Relaxed structures from a DFT study of H2O adsorbed on hydroxylated bixbyite Y2O3(111), with 3.1 bridging OH per nm²

They can include metastable forms and reference structures, such as a clean host or a free molecule. Learned potentials proposed many of the starting structures, and made any amorphous part.

A slab (H14O79Y48), relaxed in r2SCAN+rVV10 with the first 49 atoms held:
141
Lattice="14.9658 0 0 -7.4829 12.9608 0 0 0 28" pbc="T T F"
H -1.825 3.313 5.002
H 5.525 9.718 5.001
H -3.696 12.884 5
H 0.259 6.599 5.153
H -1.896 9.438 5.152
H 1.629 9.884 5.155
O -1.912 3.443 5.949
O 5.454 9.578 5.948
O -3.539 12.895 5.947
O 0.044 6.606 6.089
O -1.782 9.615 6.089
O 1.737 9.692 6.09
O 3.625 6.319 6.573
O -3.821 6.657 6.573
O 0.195 12.936 6.573
O 10.947 0.073 6.771
O 9.253 3.142 6.771
O 2.075 3.438 6.77
O 5.58 3.372 6.772
O 7.615 6.438 6.772
O 9.425 9.44 6.77
Y -1.958 5.545 7.085
Y 3.656 8.487 7.086
Y -1.699 11.879 7.085
Y 3.739 2.058 7.239
Y 7.326 2.067 7.162
Y 11.31 2.204 7.24
Y 9.509 5.306 7.162
Y 5.612 5.577 7.162
Y 7.397 8.688 7.24
Y 1.765 5.472 7.426
Y -0.001 8.637 7.362
Y -3.624 8.691 7.426
Y 1.857 11.748 7.427
Y 0.221 2.395 7.503
Y -5.519 11.567 7.505
Y 5.295 11.95 7.504
O 1.839 0.818 7.775
O 13.335 1.179 7.775
O 7.274 10.954 7.776
O 5.481 0.798 8.087
O 11.531 4.343 8.086
O -0.264 4.528 8.118
O 5.435 7.81 8.087
O 3.69 10.464 8.118
O -3.429 10.92 8.118
O -1.657 7.545 8.301
O 1.773 7.75 8.301
O -0.12 10.617 8.302
O 7.566 2.317 9.305
O 5.691 5.241 9.307
O 9.163 5.386 9.301
O 11.03 1.928 9.473
O 3.637 2.437 9.481
O 7.771 8.581 9.473
O 2.033 5.16 9.648
O -4.045 8.61 9.644
O 2.004 12.157 9.635
O 0.231 2.151 9.736
O -5.731 11.676 9.742
O 5.51 12.082 9.733
Y 2.1 0.94 10.115
Y 13.096 1.344 10.11
Y 7.254 10.661 10.11
Y 5.614 1.336 10.191
Y 10.99 4.19 10.184
Y 5.825 7.42 10.189
Y -0.003 4.326 10.329
Y -3.736 10.777 10.344
Y 3.741 10.803 10.322
Y 7.474 4.315 10.357
Y 9.134 1.225 10.475
Y 3.963 4.439 10.486
Y 1.862 7.294 10.54
Y 9.333 7.29 10.467
Y -2.123 7.695 10.543
Y 0.248 10.951 10.513
O -0.25 6.496 10.929
O 1.987 9.516 10.903
O -1.72 9.909 10.867
O 4.024 0.004 11.021
O 12.93 3.469 11.008
O 5.489 9.46 11.008
O 7.199 0.075 11.175
O 11.301 6.184 11.177
O 3.929 6.702 11.19
O 5.777 3.225 11.392
O 9.271 3.396 11.386
O 7.374 6.327 11.383
O 13.19 0.865 12.349
O 1.643 1.102 12.352
O 7.62 10.973 12.352
O 0.265 4.14 12.542
O 9.457 7.845 12.548
O 3.776 11.136 12.533
O 9.554 0.846 12.57
O 3.428 4.28 12.583
O -3.999 10.608 12.606
O 0.258 10.702 12.822
O 1.616 7.469 12.862
O -1.919 7.835 12.891
Y 2.192 9.654 13.141
Y -1.844 10.071 13.133
Y -1.758 3.155 13.213
Y -0.248 6.261 13.159
Y 5.618 9.856 13.213
Y -3.863 12.895 13.227
Y -7.481 12.955 13.288
Y 3.638 6.423 13.428
Y 11.178 6.549 13.418
Y 0.116 12.948 13.415
Y 9.362 3.056 13.537
Y 5.442 3.326 13.543
Y 7.619 6.567 13.533
Y 11.324 0.153 13.574
Y 1.947 3.084 13.576
Y 9.144 9.701 13.572
O 7.357 2.214 13.92
O -2.094 5.191 13.855
O 9.36 5.257 13.917
O 5.692 5.495 13.922
O 4.012 8.564 13.868
O -1.914 12.214 13.863
O 3.803 1.965 14.102
O 11.36 2.316 14.101
O 7.257 8.66 14.091
O -0.048 2.026 14.564
O 5.748 11.9 14.564
O -5.697 11.969 14.569
O 1.904 5.203 14.713
O 2.031 12.037 14.713
O -4.385 8.373 15.03
H -3.084 9.129 15.431
H -0.284 2.042 15.495
O -2.195 9.63 15.472
H 5.847 11.694 15.497
H -5.609 12.171 15.504
H 1.816 5.338 15.66
H 1.957 11.893 15.66
H -2.369 10.513 15.816
H 10.209 8.038 15.851

A slab (H14O79Y48), relaxed in r2SCAN+rVV10 with the first 49 atoms held:
141
Lattice="14.9658 0 0 -7.4829 12.9608 0 0 0 28" pbc="T T F"
H -1.825 3.313 5.002
H 5.525 9.718 5.001
H -3.696 12.884 5
H 0.259 6.599 5.153
H -1.896 9.438 5.152
H 1.629 9.884 5.155
O -1.912 3.443 5.949
O 5.454 9.578 5.948
O -3.539 12.895 5.947
O 0.044 6.606 6.089
O -1.782 9.615 6.089
O 1.737 9.692 6.09
O 3.625 6.319 6.573
O -3.821 6.657 6.573
O 0.195 12.936 6.573
O 10.947 0.073 6.771
O 9.253 3.142 6.771
O 2.075 3.438 6.77
O 5.58 3.372 6.772
O 7.615 6.438 6.772
O 9.425 9.44 6.77
Y -1.958 5.545 7.085
Y 3.656 8.487 7.086
Y -1.699 11.879 7.085
Y 3.739 2.058 7.239
Y 7.326 2.067 7.162
Y 11.31 2.204 7.24
Y 9.509 5.306 7.162
Y 5.612 5.577 7.162
Y 7.397 8.688 7.24
Y 1.765 5.472 7.426
Y -0.001 8.637 7.362
Y -3.624 8.691 7.426
Y 1.857 11.748 7.427
Y 0.221 2.395 7.503
Y -5.519 11.567 7.505
Y 5.295 11.95 7.504
O 1.839 0.818 7.775
O 13.335 1.179 7.775
O 7.274 10.954 7.776
O 5.481 0.798 8.087
O 11.531 4.343 8.086
O -0.264 4.528 8.118
O 5.435 7.81 8.087
O 3.69 10.464 8.118
O -3.429 10.92 8.118
O -1.657 7.545 8.301
O 1.773 7.75 8.301
O -0.12 10.617 8.302
O 7.59 2.295 9.315
O 5.698 5.238 9.305
O 9.173 5.388 9.306
O 11.024 1.931 9.488
O 3.645 2.441 9.478
O 7.779 8.574 9.475
O 2.046 5.157 9.639
O -4.043 8.6 9.638
O 0.225 2.148 9.736
O -5.738 11.685 9.73
O 5.505 12.084 9.741
O 1.995 12.153 9.655
Y 2.102 0.943 10.115
Y 13.086 1.339 10.121
Y 7.25 10.656 10.113
Y 5.623 1.334 10.192
Y 10.987 4.192 10.181
Y 5.834 7.422 10.191
Y 0.017 4.328 10.308
Y 7.474 4.313 10.343
Y -3.749 10.787 10.321
Y 3.737 10.792 10.333
Y 9.144 1.206 10.529
Y 3.969 4.438 10.487
Y 1.879 7.301 10.539
Y 9.341 7.292 10.485
Y -2.108 7.682 10.53
Y 0.224 10.927 10.535
O -0.223 6.486 10.907
O 1.973 9.519 10.91
O -1.764 9.899 10.896
O 4.031 0.018 11.008
O 12.936 3.485 10.998
O 5.488 9.455 11.006
O 7.21 0.066 11.21
O 11.314 6.183 11.185
O 3.94 6.696 11.19
O 5.786 3.226 11.389
O 9.264 3.397 11.404
O 7.386 6.321 11.384
O 1.639 1.109 12.345
O 7.635 10.967 12.328
O 13.137 0.921 12.388
O 0.274 4.119 12.526
O -4.054 10.654 12.525
O 3.767 11.118 12.542
O 3.425 4.272 12.584
O 9.484 7.83 12.58
O 9.571 0.888 12.673
O 0.165 10.63 12.812
O 1.631 7.461 12.855
O -1.843 7.797 12.85
Y -0.208 6.255 13.142
Y -1.987 10.007 13.139
Y -1.676 3.181 13.164
Y 2.166 9.664 13.175
Y 5.634 9.831 13.246
Y -3.877 12.895 13.219
Y 7.461 12.934 13.282
Y 3.641 6.428 13.427
Y -3.745 6.574 13.419
Y 0.076 12.867 13.435
Y 9.26 3.065 13.536
Y 5.421 3.329 13.539
Y 7.633 6.562 13.536
Y 1.952 3.063 13.584
Y 9.172 9.721 13.571
Y 11.317 0.031 13.679
O 7.316 2.191 13.93
O -2.065 5.186 13.853
O 9.377 5.254 13.929
O 5.698 5.489 13.919
O 4.001 8.556 13.876
O -1.953 12.139 13.875
O 3.801 1.959 14.104
O 7.293 8.642 14.08
O 11.349 2.461 14.254
O 5.875 11.777 14.487
O -5.684 11.982 14.537
O -0.052 2.028 14.552
O 1.923 11.754 14.612
O 1.875 5.206 14.695
O -3.905 8.711 14.69
H 11.497 2.072 15.145
H 5.531 12.088 15.345
H -0.336 1.978 15.469
H -5.632 12.164 15.479
H 1.786 5.332 15.643
H -3.754 8.73 15.639
H 2.083 11.799 15.558
O 11.71 0.405 15.862
H 11.345 0.289 16.738

A slab (H14O79Y48), relaxed in r2SCAN+rVV10 with the first 49 atoms held:
141
Lattice="14.9658 0 0 -7.4829 12.9608 0 0 0 28" pbc="T T F"
H -1.825 3.313 5.002
H 5.525 9.718 5.001
H -3.696 12.884 5
H 0.259 6.599 5.153
H -1.896 9.438 5.152
H 1.629 9.884 5.155
O -1.912 3.443 5.949
O 5.454 9.578 5.948
O -3.539 12.895 5.947
O 0.044 6.606 6.089
O -1.782 9.615 6.089
O 1.737 9.692 6.09
O 3.625 6.319 6.573
O -3.821 6.657 6.573
O 0.195 12.936 6.573
O 10.947 0.073 6.771
O 9.253 3.142 6.771
O 2.075 3.438 6.77
O 5.58 3.372 6.772
O 7.615 6.438 6.772
O 9.425 9.44 6.77
Y -1.958 5.545 7.085
Y 3.656 8.487 7.086
Y -1.699 11.879 7.085
Y 3.739 2.058 7.239
Y 7.326 2.067 7.162
Y 11.31 2.204 7.24
Y 9.509 5.306 7.162
Y 5.612 5.577 7.162
Y 7.397 8.688 7.24
Y 1.765 5.472 7.426
Y -0.001 8.637 7.362
Y -3.624 8.691 7.426
Y 1.857 11.748 7.427
Y 0.221 2.395 7.503
Y -5.519 11.567 7.505
Y 5.295 11.95 7.504
O 1.839 0.818 7.775
O 13.335 1.179 7.775
O 7.274 10.954 7.776
O 5.481 0.798 8.087
O 11.531 4.343 8.086
O -0.264 4.528 8.118
O 5.435 7.81 8.087
O 3.69 10.464 8.118
O -3.429 10.92 8.118
O -1.657 7.545 8.301
O 1.773 7.75 8.301
O -0.12 10.617 8.302
O 7.576 2.309 9.311
O 5.704 5.241 9.308
O 9.174 5.393 9.309
O 11.022 1.924 9.482
O 3.642 2.444 9.477
O 7.782 8.579 9.477
O 2.044 5.159 9.643
O -4.039 8.604 9.642
O 1.989 12.15 9.647
O 0.229 2.148 9.732
O -5.737 11.685 9.732
O 5.505 12.081 9.732
Y 2.101 0.947 10.108
Y 13.092 1.342 10.11
Y 7.252 10.663 10.11
Y 5.621 1.337 10.192
Y 10.991 4.185 10.189
Y 5.84 7.42 10.189
Y 0.006 4.321 10.324
Y -3.743 10.789 10.319
Y 3.733 10.796 10.321
Y 7.484 4.316 10.359
Y 9.124 1.21 10.503
Y 3.97 4.443 10.484
Y 1.875 7.301 10.541
Y 9.346 7.293 10.488
Y -2.104 7.681 10.534
Y 0.219 10.932 10.536
O -0.223 6.486 10.911
O 1.971 9.526 10.918
O -1.759 9.902 10.911
O 4.024 0.021 11.004
O 12.931 3.471 11.008
O 5.495 9.457 11.005
O 7.185 0.054 11.197
O 11.317 6.186 11.188
O 3.941 6.705 11.186
O 5.789 3.228 11.393
O 9.271 3.389 11.401
O 7.391 6.33 11.393
O 13.184 0.865 12.348
O 1.645 1.109 12.349
O 7.624 10.983 12.347
O 0.276 4.12 12.531
O -4.058 10.662 12.521
O 3.788 11.142 12.515
O 9.517 0.833 12.617
O 3.435 4.288 12.584
O 9.482 7.84 12.587
O 1.637 7.471 12.862
O -1.838 7.799 12.851
O 0.178 10.637 12.86
Y -0.204 6.241 13.149
Y -1.758 3.156 13.216
Y 2.19 9.676 13.169
Y 5.632 9.858 13.21
Y -1.997 10.002 13.151
Y -3.881 12.904 13.203
Y -0.001 -0.001 13.287
Y 3.648 6.44 13.423
Y -3.736 6.576 13.422
Y 5.441 3.352 13.536
Y 7.644 6.575 13.545
Y 0.137 12.838 13.457
Y 11.328 0.138 13.576
Y 1.953 3.084 13.575
Y 9.36 3.062 13.556
Y 9.177 9.728 13.571
O -2.064 5.194 13.873
O 9.397 5.271 13.928
O 5.703 5.514 13.919
O 4.019 8.576 13.864
O -1.983 12.129 13.91
O 7.341 2.244 13.991
O 3.821 1.965 14.097
O 11.357 2.31 14.096
O 7.286 8.675 14.093
O -0.045 2.032 14.562
O 2.1 11.836 14.64
O 5.753 11.903 14.559
O -5.698 11.985 14.559
O 1.886 5.21 14.7
O -3.884 8.743 14.685
H 7.014 1.243 15.494
H -0.278 2.041 15.494
H 5.839 11.692 15.492
H -5.57 12.18 15.491
H -1.324 12.908 15.507
H 1.799 5.339 15.648
H -3.73 8.756 15.633
H 1.853 11.841 15.57
O 7.008 0.316 15.839

A slab (H14O79Y48), relaxed in r2SCAN+rVV10 with the first 49 atoms held:
141
Lattice="14.9658 0 0 -7.4829 12.9608 0 0 0 28" pbc="T T F"
H -1.825 3.313 5.002
H 5.525 9.718 5.001
H -3.696 12.884 5
H 0.259 6.599 5.153
H -1.896 9.438 5.152
H 1.629 9.884 5.155
O -1.912 3.443 5.949
O 5.454 9.578 5.948
O -3.539 12.895 5.947
O 0.044 6.606 6.089
O -1.782 9.615 6.089
O 1.737 9.692 6.09
O 3.625 6.319 6.573
O -3.821 6.657 6.573
O 0.195 12.936 6.573
O 10.947 0.073 6.771
O 9.253 3.142 6.771
O 2.075 3.438 6.77
O 5.58 3.372 6.772
O 7.615 6.438 6.772
O 9.425 9.44 6.77
Y -1.958 5.545 7.085
Y 3.656 8.487 7.086
Y -1.699 11.879 7.085
Y 3.739 2.058 7.239
Y 7.326 2.067 7.162
Y 11.31 2.204 7.24
Y 9.509 5.306 7.162
Y 5.612 5.577 7.162
Y 7.397 8.688 7.24
Y 1.765 5.472 7.426
Y -0.001 8.637 7.362
Y -3.624 8.691 7.426
Y 1.857 11.748 7.427
Y 0.221 2.395 7.503
Y -5.519 11.567 7.505
Y 5.295 11.95 7.504
O 1.839 0.818 7.775
O 13.335 1.179 7.775
O 7.274 10.954 7.776
O 5.481 0.798 8.087
O 11.531 4.343 8.086
O -0.264 4.528 8.118
O 5.435 7.81 8.087
O 3.69 10.464 8.118
O -3.429 10.92 8.118
O -1.657 7.545 8.301
O 1.773 7.75 8.301
O -0.12 10.617 8.302
O 7.577 2.311 9.302
O 5.705 5.237 9.301
O 9.16 5.381 9.298
O 11.035 1.924 9.478
O 3.638 2.438 9.475
O 7.769 8.585 9.47
O 2.038 5.164 9.648
O -4.055 8.615 9.634
O 2.002 12.143 9.645
O 0.234 2.166 9.744
O -5.732 11.681 9.742
O 5.5 12.08 9.74
Y 2.102 0.943 10.121
Y 13.1 1.346 10.113
Y 7.252 10.666 10.116
Y 5.616 1.337 10.184
Y 10.989 4.186 10.186
Y 5.837 7.42 10.184
Y -3.733 10.785 10.348
Y 3.731 10.783 10.334
Y 0.006 4.341 10.357
Y 7.481 4.309 10.358
Y 9.137 1.216 10.484
Y 3.977 4.433 10.471
Y 1.887 7.288 10.516
Y 9.327 7.288 10.459
Y -2.149 7.69 10.514
Y 0.237 10.945 10.521
O -0.236 6.535 10.935
O -1.73 9.903 10.909
O 4.028 0.011 11.018
O 12.94 3.48 11.02
O 1.976 9.495 10.97
O 5.489 9.457 11.014
O 7.194 0.086 11.17
O 11.272 6.178 11.156
O 3.953 6.693 11.18
O 5.792 3.217 11.387
O 9.274 3.384 11.39
O 7.375 6.324 11.381
O 13.19 0.88 12.359
O 1.646 1.112 12.353
O 7.616 10.986 12.353
O 9.432 7.843 12.547
O 3.772 11.151 12.54
O 9.549 0.833 12.59
O 0.26 4.192 12.6
O 3.466 4.268 12.561
O -3.999 10.618 12.575
O -2.014 7.805 12.781
O 0.225 10.741 12.766
O 1.721 7.295 12.854
Y -1.75 3.161 13.226
Y -0.413 6.335 13.182
Y 2.16 9.774 13.244
Y 5.616 9.853 13.217
Y -1.852 9.995 13.163
Y -3.851 12.872 13.227
Y 0.014 0.002 13.293
Y 3.792 6.37 13.439
Y 11.13 6.579 13.413
Y 0.085 12.926 13.398
Y 9.36 3.047 13.542
Y 5.463 3.292 13.54
Y 7.646 6.578 13.53
Y 11.341 0.163 13.574
Y 1.979 3.109 13.589
Y 9.175 9.712 13.579
H 1.391 7.604 13.749
O 7.36 2.187 13.929
O -2.143 5.204 13.868
O 9.354 5.247 13.914
O 5.763 5.458 13.926
O 3.974 8.569 13.861
O -1.923 12.135 13.882
O 3.825 1.944 14.084
O 11.361 2.318 14.111
O 7.257 8.669 14.089
O -0.036 2.038 14.57
O 0.302 8.357 14.576
O 5.745 11.903 14.566
O -5.697 11.973 14.565
O 2.043 11.904 14.672
O 2.266 5.12 14.824
O -4.138 8.542 14.797
H -0.26 2.041 15.505
H 0.315 8.323 15.537
H 5.858 11.697 15.498
H -5.569 12.163 15.498
H 1.945 11.775 15.619
H -3.968 8.546 15.741
H 2.157 5.27 15.765

A slab (H14O79Y48), relaxed in r2SCAN+rVV10 with the first 49 atoms held:
141
Lattice="14.9658 0 0 -7.4829 12.9608 0 0 0 28" pbc="T T F"
H -1.825 3.313 5.002
H 5.525 9.718 5.001
H -3.696 12.884 5
H 0.259 6.599 5.153
H -1.896 9.438 5.152
H 1.629 9.884 5.155
O -1.912 3.443 5.949
O 5.454 9.578 5.948
O -3.539 12.895 5.947
O 0.044 6.606 6.089
O -1.782 9.615 6.089
O 1.737 9.692 6.09
O 3.625 6.319 6.573
O -3.821 6.657 6.573
O 0.195 12.936 6.573
O 10.947 0.073 6.771
O 9.253 3.142 6.771
O 2.075 3.438 6.77
O 5.58 3.372 6.772
O 7.615 6.438 6.772
O 9.425 9.44 6.77
Y -1.958 5.545 7.085
Y 3.656 8.487 7.086
Y -1.699 11.879 7.085
Y 3.739 2.058 7.239
Y 7.326 2.067 7.162
Y 11.31 2.204 7.24
Y 9.509 5.306 7.162
Y 5.612 5.577 7.162
Y 7.397 8.688 7.24
Y 1.765 5.472 7.426
Y -0.001 8.637 7.362
Y -3.624 8.691 7.426
Y 1.857 11.748 7.427
Y 0.221 2.395 7.503
Y -5.519 11.567 7.505
Y 5.295 11.95 7.504
O 1.839 0.818 7.775
O 13.335 1.179 7.775
O 7.274 10.954 7.776
O 5.481 0.798 8.087
O 11.531 4.343 8.086
O -0.264 4.528 8.118
O 5.435 7.81 8.087
O 3.69 10.464 8.118
O -3.429 10.92 8.118
O -1.657 7.545 8.301
O 1.773 7.75 8.301
O -0.12 10.617 8.302
O 7.571 2.312 9.308
O 5.702 5.242 9.308
O 9.174 5.396 9.308
O 11.026 1.927 9.479
O 3.641 2.442 9.478
O 7.78 8.581 9.478
O 2.045 5.156 9.643
O -4.037 8.608 9.643
O 1.988 12.15 9.643
O 0.23 2.147 9.735
O -5.734 11.685 9.735
O 5.504 12.081 9.733
Y 2.101 0.946 10.112
Y 13.094 1.342 10.115
Y 7.251 10.664 10.113
Y 5.616 1.341 10.19
Y 10.993 4.189 10.19
Y 5.839 7.422 10.189
Y 0.003 4.321 10.323
Y -3.74 10.789 10.321
Y 3.734 10.801 10.323
Y 7.484 4.318 10.357
Y 9.13 1.216 10.487
Y 3.972 4.442 10.487
Y 1.876 7.294 10.536
Y 9.346 7.296 10.489
Y -2.103 7.683 10.535
Y 0.224 10.934 10.536
O -0.224 6.485 10.909
O 1.972 9.521 10.91
O -1.752 9.905 10.91
O 4.025 0.022 11.016
O 12.932 3.471 11.008
O 5.487 9.459 11.006
O 7.183 0.059 11.193
O 11.319 6.19 11.188
O 3.943 6.701 11.189
O 5.785 3.23 11.391
O 9.272 3.391 11.393
O 7.39 6.331 11.391
O 7.614 10.983 12.343
O 13.184 0.868 12.352
O 1.66 1.11 12.361
O 0.275 4.122 12.529
O -4.038 10.664 12.53
O 3.771 11.136 12.528
O 9.533 0.828 12.586
O 3.439 4.28 12.588
O 9.482 7.841 12.586
O 1.639 7.466 12.853
O -1.833 7.805 12.852
O 0.191 10.646 12.855
Y -0.206 6.24 13.148
Y 2.178 9.662 13.149
Y -1.974 10.004 13.149
Y -1.762 3.156 13.219
Y 5.625 9.858 13.214
Y -3.909 12.88 13.213
Y -7.48 12.954 13.305
Y 3.652 6.436 13.423
Y -3.739 6.581 13.426
Y 0.096 12.906 13.422
Y 9.354 3.054 13.545
Y 5.456 3.343 13.54
Y 7.647 6.577 13.541
Y 11.322 0.146 13.573
Y 1.944 3.094 13.576
Y 9.171 9.736 13.578
O 7.343 2.189 13.925
O -2.065 5.198 13.87
O 9.393 5.265 13.921
O 5.71 5.502 13.918
O 4.01 8.572 13.87
O -1.944 12.146 13.919
O 3.817 1.985 14.142
O 11.35 2.315 14.092
O 7.28 8.673 14.086
O -5.754 11.954 14.529
O -0.049 2.043 14.558
O 5.735 11.899 14.558
O 1.876 5.22 14.695
O -3.889 8.736 14.686
O 2.022 11.978 14.694
H -5.302 12.185 15.357
H -0.256 2.033 15.497
H 5.878 11.699 15.487
H -2.755 12.572 15.532
H 3.95 0.921 15.602
H 1.791 5.344 15.644
H -3.749 8.767 15.636
H 1.957 11.842 15.643
O 3.939 0.005 15.969

A slab (H14O79Y48), relaxed in r2SCAN+rVV10 with the first 49 atoms held:
141
Lattice="14.9658 0 0 -7.4829 12.9608 0 0 0 28" pbc="T T F"
H -1.825 3.313 5.002
H 5.525 9.718 5.001
H -3.696 12.884 5
H 0.259 6.599 5.153
H -1.896 9.438 5.152
H 1.629 9.884 5.155
O -1.912 3.443 5.949
O 5.454 9.578 5.948
O -3.539 12.895 5.947
O 0.044 6.606 6.089
O -1.782 9.615 6.089
O 1.737 9.692 6.09
O 3.625 6.319 6.573
O -3.821 6.657 6.573
O 0.195 12.936 6.573
O 10.947 0.073 6.771
O 9.253 3.142 6.771
O 2.075 3.438 6.77
O 5.58 3.372 6.772
O 7.615 6.438 6.772
O 9.425 9.44 6.77
Y -1.958 5.545 7.085
Y 3.656 8.487 7.086
Y -1.699 11.879 7.085
Y 3.739 2.058 7.239
Y 7.326 2.067 7.162
Y 11.31 2.204 7.24
Y 9.509 5.306 7.162
Y 5.612 5.577 7.162
Y 7.397 8.688 7.24
Y 1.765 5.472 7.426
Y -0.001 8.637 7.362
Y -3.624 8.691 7.426
Y 1.857 11.748 7.427
Y 0.221 2.395 7.503
Y -5.519 11.567 7.505
Y 5.295 11.95 7.504
O 1.839 0.818 7.775
O 13.335 1.179 7.775
O 7.274 10.954 7.776
O 5.481 0.798 8.087
O 11.531 4.343 8.086
O -0.264 4.528 8.118
O 5.435 7.81 8.087
O 3.69 10.464 8.118
O -3.429 10.92 8.118
O -1.657 7.545 8.301
O 1.773 7.75 8.301
O -0.12 10.617 8.302
O 7.565 2.32 9.31
O 5.689 5.237 9.323
O 9.164 5.397 9.31
O 11.02 1.926 9.475
O 3.643 2.458 9.493
O 7.781 8.574 9.48
O -4.035 8.605 9.64
O 1.989 12.154 9.639
O 0.226 2.146 9.726
O 2.05 5.156 9.654
O -5.733 11.683 9.731
O 5.508 12.081 9.729
Y 2.099 0.951 10.111
Y 13.093 1.342 10.105
Y 7.255 10.663 10.108
Y 5.609 1.349 10.187
Y 10.99 4.187 10.189
Y 5.822 7.419 10.199
Y -0.002 4.326 10.315
Y -3.738 10.789 10.318
Y 3.737 10.803 10.318
Y 7.477 4.315 10.363
Y 9.126 1.215 10.49
Y 3.967 4.465 10.546
Y 1.872 7.305 10.537
Y 9.355 7.299 10.472
Y -2.084 7.679 10.541
Y 0.222 10.94 10.53
O -0.213 6.483 10.918
O 1.972 9.534 10.908
O -1.751 9.903 10.907
O 4.026 0.02 11.001
O 12.921 3.464 10.999
O 5.497 9.463 11.002
O 7.183 0.067 11.185
O 11.326 6.192 11.177
O 3.929 6.711 11.2
O 5.787 3.226 11.428
O 9.267 3.392 11.398
O 7.377 6.322 11.421
O 13.183 0.862 12.344
O 1.642 1.105 12.344
O 7.632 10.982 12.345
O 0.273 4.073 12.488
O -4.045 10.654 12.523
O 3.791 11.153 12.512
O 9.534 0.826 12.589
O 9.498 7.846 12.577
O 3.502 4.327 12.697
O 0.185 10.656 12.841
O 1.607 7.514 12.875
O -1.823 7.803 12.864
Y -1.969 10.011 13.145
Y -1.757 3.137 13.202
Y -0.194 6.194 13.192
Y 2.181 9.711 13.152
Y 5.633 9.857 13.206
Y -3.88 12.889 13.203
Y 0.002 0.001 13.283
Y -3.694 6.58 13.416
Y 0.084 12.892 13.418
Y 9.363 3.044 13.548
Y 3.468 6.493 13.524
Y 7.78 6.618 13.526
Y 11.327 0.143 13.569
Y 1.929 3.105 13.591
Y 5.443 3.232 13.573
Y 9.189 9.747 13.573
O -2.068 5.173 13.848
O 4.002 8.614 13.843
O 7.355 2.161 13.941
O 9.457 5.264 13.917
O -1.954 12.15 13.866
O 3.795 1.937 14.093
O 11.354 2.306 14.093
O 5.943 5.396 14.119
O 7.305 8.677 14.098
O -0.051 2.014 14.555
O 1.487 5.185 14.613
O 5.747 11.895 14.556
O -5.699 11.977 14.56
O -3.91 8.724 14.698
O 2.038 11.923 14.674
H 5.379 5.607 14.924
H 1.989 5.41 15.412
H -0.264 2.082 15.489
H 5.859 11.696 15.489
H -5.569 12.186 15.489
H -3.75 8.738 15.645
H 1.973 11.784 15.622
O 3.931 5.924 15.654
H 4.114 6.537 16.367
